Relaxed surfaces of Zr2TiN3 (Immm)

Miller indices refer to the conventional cell with roughly a = 3.1 Å, b = 4.5 Å, c = 9.4 Å. A slab's termination, or an adsorbate's site, needn't be the most stable one. Unless it was free, the lattice is the bulk crystal's, which may come from another functional.

A (010) slab (15 N, 5 Ti and 10 Zr atoms), relaxed in PBEsol:
30
Lattice="3.1447 0 0 0 9.4306 0 0 0 23.928" pbc="T T F"
N 1.572 1.488 7.461
N 1.572 4.715 7.453
N 1.572 7.942 7.461
Zr 0 3.113 7.585
Zr 0 6.317 7.585
Ti 0 0 7.715
Zr 1.572 1.566 9.75
N 0 3.216 9.715
Ti 1.572 4.715 9.709
N 0 6.214 9.715
Zr 1.572 7.865 9.75
N 0 0 9.782
Ti 0 0 11.964
N 1.572 1.507 11.964
Zr 0 3.164 11.964
N 1.572 4.715 11.964
Zr 0 6.267 11.964
N 1.572 7.924 11.964
N 0 0 14.146
Zr 1.572 1.566 14.178
N 0 3.216 14.213
Ti 1.572 4.715 14.219
N 0 6.214 14.213
Zr 1.572 7.865 14.178
Ti 0 0 16.213
Zr 0 3.113 16.343
Zr 0 6.317 16.343
N 1.572 1.488 16.467
N 1.572 4.715 16.475
N 1.572 7.942 16.467

A (103) slab (15 N, 5 Ti and 10 Zr atoms), relaxed in PBEsol:
30
Lattice="4.464 0 0 -2.232 6.6697 0 0 0 23.9893" pbc="T T F"
N 2.232 0.002 7.506
N 0 2.17 7.461
N 2.232 4.508 7.526
Zr 2.232 2.199 7.624
Zr 0 4.487 7.624
Ti 2.232 6.655 7.748
N 0 4.448 9.749
Zr 2.232 0 9.786
Zr 0 2.23 9.778
N 2.232 2.279 9.796
Ti 2.232 4.443 9.77
N 2.232 6.616 9.759
N 2.232 4.393 11.935
Zr 0 0.008 12.008
N 0 2.222 11.995
Ti 2.232 2.222 11.995
Zr 0 4.435 11.982
N 2.232 0.051 12.054
Ti 2.232 0 14.219
Zr 0 2.213 14.211
N 2.232 2.165 14.193
Zr 2.232 4.443 14.203
N 0 4.497 14.23
N 2.232 6.665 14.24
Ti 0 4.458 16.241
Zr 2.232 2.244 16.365
Zr 2.232 6.626 16.366
N 0 2.274 16.528
N 2.232 4.442 16.483
N 0 6.605 16.463
